Relaxed structures from a DFT study of gaseous [InCl3]2; name: indium trichloride dimer

They can include metastable forms and fragments. An ion may have rearranged or come apart. Learned potentials proposed many of the starting structures.

The neutral form of (InCl3)2 (6 Cl and 2 In atoms, singlet), relaxed in ωB97X-D3(BJ):
8
pbc="F F F"
In -0.798 -0.791 1.351
Cl -1.532 0.147 -0.818
Cl -1.561 0.558 3.028
Cl -0.965 -3.067 1.256
In 0.798 0.792 -1.351
Cl 1.532 -0.147 0.818
Cl 1.562 -0.558 -3.028
Cl 0.965 3.067 -1.256

The cation of (InCl3)2 (6 Cl and 2 In atoms, charge +1, doublet), relaxed in ωB97X-D3(BJ):
8
pbc="F F F"
In 1.513 -0.482 0.525
Cl 3.708 -0.682 0.931
Cl 0.269 1.572 1.032
Cl -0.086 -2.042 1.443
In -1.26 0.821 -0.733
Cl -2.531 2.25 -1.903
Cl 0.611 -0.392 -1.755
Cl -2.224 -1.046 0.46

The anion of (InCl3)2 (6 Cl and 2 In atoms, charge -1, doublet), relaxed in ωB97X-D3(BJ):
8
pbc="F F F"
In -0.69 -0.118 1.985
Cl -1.276 0.554 -0.515
Cl -2.613 0.946 2.982
Cl -1.067 -2.471 1.848
In 0.951 0.312 -1.437
Cl 2.153 -0.373 0.469
Cl 0.912 -1.272 -3.148
Cl 1.63 2.421 -2.185
